Relaxed structures: F-43m ZnS(110) on Pnma GdGaO3(100)

2 cells of ZnS(110) on 1 of GdGaO3(100), with [001] along [001]; the film is strained by −0.2% and −1.6% in the plane and +0.9% along its normal. The learned potential PET-MAD placed the film on the substrate, for up to three pairs of terminations. DFT then relaxed up to 6 Å on each side of the interface, with the rest of the substrate held and the rest of the film rigid, and the same atoms of each slab alone.

The interface (14 Ga, 14 Gd, 42 O, 20 S and 20 Zn atoms), relaxed in r2SCAN+rVV10:
110
Lattice="5.2852 0 0 0 7.5784 0 0 0 51.2" pbc="T T F"
O 3.55 0.148 6.885
O 3.549 3.644 6.883
O 0.559 1.896 7.496
Gd 2.801 5.686 7.514
Ga 5.169 0.13 7.85
Ga 5.168 3.662 7.848
O 4.969 5.684 7.846
Gd 2.694 1.897 7.973
O 1.566 4.185 8.815
O 1.566 7.183 8.815
O 4.279 0.395 9.518
O 4.276 3.39 9.515
Gd 0.147 5.684 10.131
O 2.079 1.895 10.286
Ga 2.631 0.022 10.484
Ga 2.631 3.769 10.485
O 3.182 5.684 10.613
Gd 5.202 1.895 10.897
O 1.068 4.203 11.619
O 1.069 7.164 11.62
O 3.69 0.392 12.157
O 3.69 3.397 12.157
Gd 2.554 5.684 12.914
O 0.527 1.895 13.096
Ga 0 0 13.262
Ga 0 3.789 13.262
O 4.758 5.684 13.428
Gd 2.731 1.895 13.61
O 1.595 4.181 14.367
O 1.595 7.186 14.367
O 4.238 0.392 14.921
O 4.238 3.397 14.921
Gd 0.088 5.684 15.678
O 2.115 1.895 15.86
Ga 2.643 0 16.026
Ga 2.643 3.789 16.026
O 3.17 5.684 16.192
Gd 5.197 1.895 16.374
O 1.048 4.181 17.131
O 1.048 7.186 17.131
O 3.69 0.392 17.685
O 3.69 3.397 17.685
Gd 2.554 5.684 18.442
O 0.527 1.895 18.624
Ga 0 0 18.79
Ga 0 3.789 18.79
O 4.758 5.684 18.956
Gd 2.731 1.895 19.138
O 1.595 4.181 19.895
O 1.595 7.186 19.895
O 4.227 0.37 20.462
O 4.227 3.42 20.462
Gd 0.061 5.684 21.212
O 2.176 1.895 21.396
Ga 2.651 3.808 21.572
Ga 2.651 7.56 21.571
Gd 5.241 1.896 21.839
O 3.125 5.684 21.788
O 1.018 4.099 22.531
O 1.018 7.269 22.532
O 3.592 0.373 23.373
O 3.592 3.417 23.372
O 0.398 1.896 24.064
Ga 0.037 3.856 24.123
O 4.814 5.684 24.101
Ga 0.037 7.513 24.124
Gd 2.589 5.686 24.171
Gd 2.53 1.896 24.764
O 1.466 3.965 25.366
O 1.465 7.406 25.366
S 4.338 1.902 26.93
S 4.149 5.691 26.936
Zn 0.36 3.931 27.053
Zn 0.359 7.452 27.053
S 1.675 0.016 28.923
Zn 3.034 1.904 28.861
S 1.675 3.793 28.923
Zn 3.014 5.694 28.916
Zn 0.348 0.018 30.826
S 4.297 1.905 30.815
Zn 0.348 3.792 30.826
S 4.314 5.694 30.833
S 1.663 0.01 32.738
Zn 2.994 1.905 32.739
S 1.663 3.799 32.738
Zn 2.994 5.694 32.739
Zn 0.352 0.01 34.655
S 4.305 1.905 34.655
Zn 0.352 3.799 34.655
S 4.305 5.694 34.655
S 1.663 0.01 36.571
Zn 2.994 1.905 36.571
S 1.663 3.799 36.571
Zn 2.994 5.694 36.571
Zn 0.352 0.01 38.488
S 4.305 1.905 38.487
Zn 0.352 3.799 38.488
S 4.305 5.694 38.487
S 1.645 0.017 40.423
Zn 2.984 1.912 40.374
S 1.645 3.806 40.423
Zn 2.984 5.701 40.374
S 4.309 1.916 42.29
S 4.309 5.705 42.29
Zn 0.362 0.021 42.401
Zn 0.362 3.811 42.401
Zn 2.618 1.918 43.797
Zn 2.618 5.707 43.797
S 1.565 0.023 44.365
S 1.565 3.812 44.365

The strained slab of F-43m ZnS(110) alone (20 S and 20 Zn atoms), relaxed in r2SCAN+rVV10:
40
Lattice="5.2852 0 0 0 7.5784 0 0 0 30.72" pbc="T T F"
S 4.166 1.912 6.606
S 4.165 5.701 6.606
Zn 5.218 0.018 7.171
Zn 5.218 3.808 7.171
Zn 2.966 1.91 8.574
Zn 2.966 5.7 8.575
S 1.625 0.015 8.682
S 1.626 3.805 8.683
Zn 0.303 0.015 10.599
S 4.248 1.909 10.552
Zn 0.303 3.804 10.599
S 4.249 5.699 10.553
S 1.628 0.012 12.488
Zn 2.96 1.907 12.489
S 1.628 3.802 12.488
Zn 2.96 5.696 12.489
Zn 0.317 0.012 14.405
S 4.271 1.907 14.404
Zn 0.317 3.802 14.405
S 4.271 5.696 14.404
S 1.628 0.012 16.32
Zn 2.96 1.907 16.321
S 1.628 3.802 16.32
Zn 2.96 5.696 16.321
Zn 0.317 0.012 18.237
S 4.271 1.907 18.237
Zn 0.317 3.802 18.237
S 4.271 5.696 18.237
Zn 2.949 1.914 20.124
Zn 2.949 5.703 20.124
S 1.61 0.019 20.173
S 1.61 3.808 20.173
S 4.275 1.918 22.04
S 4.275 5.708 22.04
Zn 0.328 0.024 22.15
Zn 0.328 3.813 22.15
Zn 2.583 1.92 23.547
Zn 2.583 5.71 23.547
S 1.531 0.025 24.114
S 1.531 3.814 24.114
